Relaxed structures: Pnma ZrGe(010) on R-3m Bi2Se3(0001)

3 cells of ZrGe(010) on 8 of Bi2Se3(0001), with [100] along [10-10]; the film is strained by +2.4% and +1.5% in the plane and −1.4% along its normal. The learned potential PET-MAD placed the film on the substrate, for up to three pairs of terminations. DFT then relaxed up to 6 Å on each side of the interface, with the rest of the substrate held and the rest of the film rigid, and the same atoms of each slab alone.

The interface (48 Bi, 36 Ge, 72 Se and 36 Zr atoms), relaxed in r2SCAN+rVV10:
192
Lattice="0 7.1838 0 -16.5902 0 0 0 0 51.84" pbc="T T F"
Se -16.582 0.007 6.588
Se -12.434 0.007 6.588
Se -8.287 0.007 6.588
Se -4.139 0.007 6.588
Se -14.508 3.599 6.588
Se -10.361 3.599 6.588
Se -6.213 3.599 6.588
Se -2.066 3.599 6.588
Bi -14.51 1.204 8.127
Bi -10.363 1.204 8.127
Bi -6.215 1.204 8.127
Bi -2.067 1.204 8.127
Bi -16.584 4.795 8.127
Bi -12.436 4.795 8.127
Bi -8.289 4.795 8.127
Bi -4.141 4.795 8.127
Se -16.585 2.398 10.063
Se -12.438 2.398 10.063
Se -8.29 2.398 10.063
Se -4.143 2.398 10.063
Se -14.511 5.99 10.063
Se -10.364 5.99 10.063
Se -6.216 5.99 10.063
Se -2.069 5.99 10.063
Bi -12.443 0 11.982
Bi -8.295 0 11.982
Bi -4.148 0 11.982
Bi 0 0 11.982
Bi -14.517 3.592 11.982
Bi -10.369 3.592 11.982
Bi -6.221 3.592 11.982
Bi -2.074 3.592 11.982
Se -14.517 1.197 13.541
Se -10.369 1.197 13.541
Se -6.221 1.197 13.541
Se -2.074 1.197 13.541
Se -12.443 4.789 13.541
Se -8.295 4.789 13.541
Se -4.148 4.789 13.541
Se 0 4.789 13.541
Se -12.443 2.395 16.288
Se -8.295 2.395 16.288
Se -4.148 2.395 16.288
Se 0 2.395 16.288
Se -14.517 5.986 16.288
Se -10.369 5.986 16.288
Se -6.221 5.986 16.288
Se -2.074 5.986 16.288
Bi -12.443 0 17.846
Bi -8.295 0 17.846
Bi -4.148 0 17.846
Bi 0 0 17.846
Bi -14.517 3.592 17.846
Bi -10.369 3.592 17.846
Bi -6.221 3.592 17.846
Bi -2.074 3.592 17.846
Se -14.517 1.197 19.782
Se -10.369 1.197 19.782
Se -6.221 1.197 19.782
Se -2.074 1.197 19.782
Se -12.443 4.789 19.782
Se -8.295 4.789 19.782
Se -4.148 4.789 19.782
Se 0 4.789 19.782
Bi -12.443 2.395 21.717
Bi -8.295 2.395 21.717
Bi -4.148 2.395 21.717
Bi 0 2.395 21.717
Bi -14.517 5.986 21.717
Bi -10.369 5.986 21.717
Bi -6.221 5.986 21.717
Bi -2.074 5.986 21.717
Se -12.443 0 23.276
Se -8.295 0 23.276
Se -4.148 0 23.276
Se 0 0 23.276
Se -14.517 3.592 23.276
Se -10.369 3.592 23.276
Se -6.221 3.592 23.276
Se -2.074 3.592 23.276
Se -14.517 1.197 26.023
Se -10.369 1.197 26.023
Se -6.221 1.197 26.023
Se -2.074 1.197 26.023
Se -12.443 4.789 26.023
Se -8.295 4.789 26.023
Se -4.148 4.789 26.023
Se 0 4.789 26.023
Bi -12.443 2.395 27.582
Bi -8.295 2.395 27.582
Bi -4.148 2.395 27.582
Bi 0 2.395 27.582
Bi -14.517 5.986 27.582
Bi -10.369 5.986 27.582
Bi -6.221 5.986 27.582
Bi -2.074 5.986 27.582
Se -10.348 3.596 29.374
Se -6.032 3.647 29.378
Se -12.503 0 29.477
Se -4.161 0.006 29.501
Se -0.07 7.109 29.531
Se -14.473 3.586 29.649
Se -2.013 3.577 29.576
Se -8.478 0.135 29.72
Bi -14.584 1.214 31.125
Bi -2.21 1.181 31.317
Bi -8.172 4.311 31.262
Bi -4.191 4.833 31.446
Bi -6.719 1.479 31.495
Bi -16.521 4.63 31.485
Bi -10.656 0.773 31.669
Bi -11.706 5.227 32.791
Se -0.069 2.222 32.915
Se -6.234 5.861 32.885
Se -4.191 2.435 32.994
Se -2.068 6.009 32.979
Se -13.105 1.228 33.539
Se -8.501 0.933 33.641
Se -14.613 4.777 33.564
Se -9.259 4.513 33.8
Zr -14.667 2.641 35.317
Zr -7.793 6.11 35.438
Zr -13.318 6.259 35.397
Ge -16.122 0.045 35.521
Ge -0.982 3.597 35.526
Ge -4.935 7.148 35.511
Zr -9.148 2.595 35.644
Zr -3.705 2.594 35.647
Ge -11.918 3.637 35.579
Ge -6.368 3.581 35.559
Ge -10.615 7.093 35.604
Zr -2.198 6.202 35.664
Ge -14.569 0.662 37.406
Ge -13.513 4.237 37.421
Ge -9.022 0.554 37.495
Ge -3.498 0.608 37.526
Zr -6.372 1.528 37.477
Zr -11.917 1.562 37.503
Zr -0.876 1.59 37.488
Ge -7.892 4.212 37.502
Ge -2.416 4.202 37.531
Zr -16.14 5.174 37.472
Zr -5.029 5.155 37.502
Zr -10.559 5.139 37.576
Zr -14.68 2.599 39.419
Zr -9.169 2.598 39.425
Zr -3.63 2.603 39.45
Ge -11.832 3.539 39.431
Ge -6.268 3.526 39.429
Ge -0.715 3.546 39.424
Zr -13.343 6.198 39.415
Zr -7.8 6.188 39.443
Zr -2.245 6.205 39.446
Ge -16.196 7.146 39.417
Ge -10.705 7.14 39.446
Ge -5.165 7.128 39.432
Ge -14.545 0.618 41.366
Ge -9.015 0.618 41.366
Ge -3.485 0.618 41.366
Zr -11.915 1.539 41.354
Zr -6.385 1.539 41.354
Zr -0.855 1.539 41.354
Ge -13.471 4.208 41.364
Ge -7.941 4.208 41.364
Ge -2.411 4.208 41.364
Zr -16.104 5.127 41.352
Zr -10.574 5.127 41.352
Zr -5.044 5.127 41.352
Ge -16.229 7.123 43.249
Ge -10.699 7.123 43.249
Ge -5.169 7.123 43.249
Zr -14.675 2.59 43.319
Zr -9.145 2.59 43.319
Zr -3.615 2.59 43.319
Ge -11.789 3.531 43.252
Ge -6.259 3.531 43.252
Ge -0.729 3.531 43.252
Zr -13.345 6.183 43.317
Zr -7.815 6.183 43.317
Zr -2.285 6.183 43.317
Zr -12.047 1.508 45.022
Zr -6.517 1.508 45.022
Zr -0.987 1.508 45.022
Zr -15.976 5.107 45.025
Zr -10.446 5.107 45.025
Zr -4.916 5.107 45.025
Ge -14.84 0.537 45.32
Ge -9.31 0.537 45.32
Ge -3.78 0.537 45.32
Ge -13.176 4.129 45.324
Ge -7.646 4.129 45.324
Ge -2.116 4.129 45.324

The strained slab of Pnma ZrGe(010) alone (36 Ge and 36 Zr atoms), relaxed in r2SCAN+rVV10:
72
Lattice="0 7.1838 0 -16.5902 0 0 0 0 23.04" pbc="T T F"
Ge -15.906 0.022 6.603
Ge -10.376 0.022 6.603
Ge -4.846 0.022 6.603
Ge -12.074 3.614 6.603
Ge -6.544 3.614 6.603
Ge -1.014 3.614 6.603
Zr -14.798 2.656 6.906
Zr -9.268 2.656 6.906
Zr -3.738 2.656 6.906
Zr -13.183 6.248 6.906
Zr -7.653 6.248 6.906
Zr -2.123 6.248 6.906
Zr -11.907 1.568 8.571
Zr -6.377 1.568 8.571
Zr -0.847 1.568 8.571
Zr -16.073 5.161 8.57
Zr -10.543 5.161 8.57
Zr -5.013 5.161 8.57
Ge -14.533 0.64 8.664
Ge -9.003 0.64 8.664
Ge -3.473 0.64 8.664
Ge -13.447 4.232 8.664
Ge -7.917 4.232 8.663
Ge -2.387 4.232 8.664
Ge -11.781 3.546 10.533
Ge -6.251 3.546 10.533
Ge -0.721 3.546 10.533
Ge -16.198 7.138 10.534
Ge -10.668 7.138 10.534
Ge -5.138 7.138 10.534
Zr -14.68 2.628 10.565
Zr -9.149 2.628 10.565
Zr -3.619 2.628 10.565
Zr -13.3 6.221 10.565
Zr -7.77 6.221 10.565
Zr -2.24 6.221 10.565
Ge -14.526 0.633 12.476
Ge -8.996 0.633 12.476
Ge -3.466 0.633 12.476
Zr -11.895 1.554 12.464
Zr -6.365 1.554 12.464
Zr -0.835 1.554 12.464
Ge -13.451 4.223 12.474
Ge -7.921 4.223 12.474
Ge -2.391 4.223 12.474
Zr -16.085 5.142 12.462
Zr -10.555 5.142 12.462
Zr -5.024 5.142 12.462
Zr -14.656 2.605 14.43
Zr -9.126 2.605 14.43
Zr -3.595 2.605 14.43
Ge -11.77 3.546 14.363
Ge -6.24 3.546 14.363
Ge -0.71 3.546 14.363
Zr -13.325 6.198 14.428
Zr -7.795 6.198 14.428
Zr -2.265 6.198 14.428
Ge -16.209 7.138 14.359
Ge -10.679 7.138 14.359
Ge -5.149 7.138 14.359
Zr -12.027 1.522 16.133
Zr -6.497 1.522 16.133
Zr -0.967 1.522 16.133
Zr -15.956 5.122 16.135
Zr -10.426 5.122 16.135
Zr -4.896 5.122 16.135
Ge -14.821 0.552 16.43
Ge -9.29 0.552 16.43
Ge -3.76 0.552 16.43
Ge -13.157 4.144 16.435
Ge -7.627 4.144 16.435
Ge -2.096 4.144 16.435

The interface (48 Bi, 36 Ge, 72 Se and 36 Zr atoms), relaxed in r2SCAN+rVV10:
192
Lattice="0 7.1838 0 -16.5902 0 0 0 0 53.76" pbc="T T F"
Se -16.582 0.007 6.815
Se -12.434 0.007 6.815
Se -8.287 0.007 6.815
Se -4.139 0.007 6.815
Se -14.508 3.599 6.815
Se -10.361 3.599 6.815
Se -6.213 3.599 6.815
Se -2.066 3.599 6.815
Bi -14.51 1.204 8.353
Bi -10.363 1.204 8.353
Bi -6.215 1.204 8.353
Bi -2.067 1.204 8.353
Bi -16.584 4.795 8.353
Bi -12.436 4.795 8.353
Bi -8.289 4.795 8.353
Bi -4.141 4.795 8.353
Se -16.585 2.398 10.29
Se -12.438 2.398 10.29
Se -8.29 2.398 10.29
Se -4.143 2.398 10.29
Se -14.511 5.99 10.29
Se -10.364 5.99 10.29
Se -6.216 5.99 10.29
Se -2.069 5.99 10.29
Bi -12.443 0 12.209
Bi -8.295 0 12.209
Bi -4.148 0 12.209
Bi 0 0 12.209
Bi -14.517 3.592 12.209
Bi -10.369 3.592 12.209
Bi -6.221 3.592 12.209
Bi -2.074 3.592 12.209
Se -14.517 1.197 13.768
Se -10.369 1.197 13.768
Se -6.221 1.197 13.768
Se -2.074 1.197 13.768
Se -12.443 4.789 13.768
Se -8.295 4.789 13.768
Se -4.148 4.789 13.768
Se 0 4.789 13.768
Se -12.443 2.395 16.514
Se -8.295 2.395 16.514
Se -4.148 2.395 16.514
Se 0 2.395 16.514
Se -14.517 5.986 16.514
Se -10.369 5.986 16.514
Se -6.221 5.986 16.514
Se -2.074 5.986 16.514
Bi -12.443 0 18.073
Bi -8.295 0 18.073
Bi -4.148 0 18.073
Bi 0 0 18.073
Bi -14.517 3.592 18.073
Bi -10.369 3.592 18.073
Bi -6.221 3.592 18.073
Bi -2.074 3.592 18.073
Se -14.517 1.197 20.009
Se -10.369 1.197 20.009
Se -6.221 1.197 20.009
Se -2.074 1.197 20.009
Se -12.443 4.789 20.009
Se -8.295 4.789 20.009
Se -4.148 4.789 20.009
Se 0 4.789 20.009
Bi -12.443 2.395 21.944
Bi -8.295 2.395 21.944
Bi -4.148 2.395 21.944
Bi 0 2.395 21.944
Bi -14.517 5.986 21.944
Bi -10.369 5.986 21.944
Bi -6.221 5.986 21.944
Bi -2.074 5.986 21.944
Se -12.443 0 23.503
Se -8.295 0 23.503
Se -4.148 0 23.503
Se 0 0 23.503
Se -14.517 3.592 23.503
Se -10.369 3.592 23.503
Se -6.221 3.592 23.503
Se -2.074 3.592 23.503
Se -14.517 1.197 26.249
Se -10.369 1.197 26.249
Se -6.221 1.197 26.249
Se -2.074 1.197 26.249
Se -12.443 4.789 26.249
Se -8.295 4.789 26.249
Se -4.148 4.789 26.249
Se 0 4.789 26.249
Bi -12.443 2.395 27.808
Bi -8.295 2.395 27.808
Bi -4.148 2.395 27.808
Bi 0 2.395 27.808
Bi -14.517 5.986 27.808
Bi -10.369 5.986 27.808
Bi -6.221 5.986 27.808
Bi -2.074 5.986 27.808
Se -12.441 0.046 29.743
Se -8.3 0.012 29.742
Se -6.249 3.486 29.721
Se -2.042 3.498 29.702
Se -14.534 3.651 29.837
Se -10.348 3.668 29.835
Se -4.154 7.069 29.845
Se -0.003 7.181 29.78
Bi -10.352 1.247 31.623
Bi -12.452 4.737 31.632
Bi -8.231 4.708 31.628
Bi -4.154 4.68 31.595
Bi -0.085 4.685 31.642
Bi -6.191 1.14 31.75
Bi -14.549 1.235 31.655
Bi -2.12 1.122 31.762
Se -12.431 2.428 33.234
Se -14.647 5.972 33.208
Se -10.274 5.992 33.185
Se -0.006 2.337 33.31
Se -8.305 2.416 33.265
Se -5.995 5.873 33.294
Se -2.263 5.866 33.288
Se -4.16 2.079 33.498
Zr -4.286 7.021 35.422
Ge -12.62 0.473 35.527
Ge -1.518 0.536 35.548
Ge -7.147 0.507 35.551
Zr -9.799 6.941 35.681
Zr -15.295 6.977 35.663
Ge -5.574 1.512 37.202
Ge -11.117 1.559 37.211
Ge -15.376 4.809 37.227
Ge -9.832 4.791 37.232
Ge -4.292 4.885 37.178
Ge -0.041 1.553 37.273
Zr -2.9 2.216 37.416
Zr -13.94 2.204 37.454
Zr -8.425 2.214 37.457
Zr -12.509 5.836 37.528
Zr -6.979 5.838 37.507
Zr -1.445 5.85 37.507
Ge -12.695 0.66 39.335
Ge -7.162 0.66 39.326
Ge -1.648 0.664 39.321
Zr -11.179 3.332 39.294
Zr -5.631 3.326 39.259
Zr -0.131 3.35 39.299
Ge -13.845 4.253 39.291
Ge -8.297 4.252 39.294
Ge -2.791 4.254 39.27
Zr -15.364 6.899 39.295
Zr -9.827 6.896 39.286
Zr -4.301 6.904 39.282
Ge -16.557 1.35 41.226
Ge -11.027 1.35 41.226
Ge -5.497 1.35 41.226
Zr -13.916 2.263 41.226
Zr -8.386 2.263 41.226
Zr -2.856 2.263 41.226
Ge -15.499 4.941 41.225
Ge -9.969 4.941 41.225
Ge -4.439 4.941 41.225
Zr -12.609 5.849 41.224
Zr -7.079 5.849 41.224
Zr -1.549 5.849 41.224
Ge -12.703 0.663 43.144
Ge -7.172 0.663 43.144
Ge -1.642 0.663 43.144
Ge -13.836 4.241 43.12
Ge -8.306 4.241 43.12
Ge -2.776 4.241 43.12
Zr -15.352 6.938 43.139
Zr -9.822 6.938 43.139
Zr -4.292 6.938 43.139
Zr -11.169 3.307 43.184
Zr -5.639 3.307 43.184
Zr -0.109 3.307 43.184
Zr -14.028 2.244 44.935
Zr -8.498 2.244 44.935
Zr -2.968 2.244 44.935
Zr -12.592 5.792 44.979
Zr -7.062 5.792 44.979
Zr -1.531 5.792 44.979
Ge -11.169 1.189 45.227
Ge -5.639 1.189 45.227
Ge -0.109 1.189 45.227
Ge -15.403 5.159 45.21
Ge -9.873 5.159 45.21
Ge -4.342 5.159 45.21
Zr -11.262 3.429 46.662
Zr -5.732 3.429 46.662
Zr -0.202 3.429 46.662
Ge -13.972 4.082 47.002
Ge -8.442 4.082 47.002
Ge -2.912 4.082 47.002

The strained slab of Pnma ZrGe(010) alone (36 Ge and 36 Zr atoms), relaxed in r2SCAN+rVV10:
72
Lattice="0 7.1838 0 -16.5902 0 0 0 0 25.6" pbc="T T F"
Ge -12.57 0.452 7.016
Ge -7.04 0.453 7.016
Ge -1.51 0.453 7.017
Zr -15.272 6.964 7.344
Zr -9.742 6.964 7.344
Zr -4.212 6.964 7.344
Ge -11.132 1.534 8.788
Ge -5.601 1.534 8.788
Ge -0.071 1.534 8.788
Ge -15.378 4.752 8.798
Ge -9.848 4.752 8.798
Ge -4.318 4.752 8.797
Zr -13.959 2.14 9.023
Zr -8.429 2.14 9.023
Zr -2.899 2.14 9.023
Zr -12.514 5.832 9.084
Zr -6.984 5.833 9.084
Zr -1.454 5.833 9.084
Ge -12.692 0.63 10.914
Ge -7.162 0.63 10.914
Ge -1.632 0.63 10.914
Zr -11.173 3.297 10.876
Zr -5.643 3.297 10.876
Zr -0.112 3.297 10.876
Ge -13.838 4.214 10.854
Ge -8.308 4.214 10.854
Ge -2.778 4.214 10.854
Zr -15.365 6.864 10.857
Zr -9.835 6.864 10.857
Zr -4.304 6.864 10.857
Ge -16.558 1.31 12.802
Ge -11.028 1.31 12.802
Ge -5.498 1.31 12.802
Zr -13.917 2.223 12.802
Zr -8.387 2.223 12.802
Zr -2.857 2.223 12.802
Ge -15.499 4.9 12.801
Ge -9.969 4.9 12.801
Ge -4.439 4.9 12.801
Zr -12.61 5.809 12.8
Zr -7.08 5.809 12.8
Zr -1.55 5.809 12.8
Ge -12.703 0.623 14.72
Ge -7.173 0.623 14.72
Ge -1.643 0.623 14.72
Ge -13.837 4.201 14.695
Ge -8.307 4.201 14.695
Ge -2.777 4.201 14.695
Zr -15.353 6.898 14.715
Zr -9.823 6.898 14.715
Zr -4.292 6.898 14.715
Zr -11.169 3.266 14.761
Zr -5.639 3.266 14.761
Zr -0.109 3.266 14.761
Zr -14.029 2.204 16.511
Zr -8.499 2.204 16.511
Zr -2.969 2.204 16.511
Zr -12.592 5.752 16.555
Zr -7.062 5.752 16.555
Zr -1.532 5.752 16.555
Ge -11.17 1.149 16.803
Ge -5.64 1.149 16.803
Ge -0.11 1.149 16.803
Ge -15.403 5.119 16.786
Ge -9.873 5.119 16.786
Ge -4.343 5.119 16.786
Zr -11.263 3.389 18.238
Zr -5.733 3.389 18.238
Zr -0.203 3.389 18.238
Ge -13.973 4.042 18.579
Ge -8.443 4.042 18.579
Ge -2.913 4.042 18.579
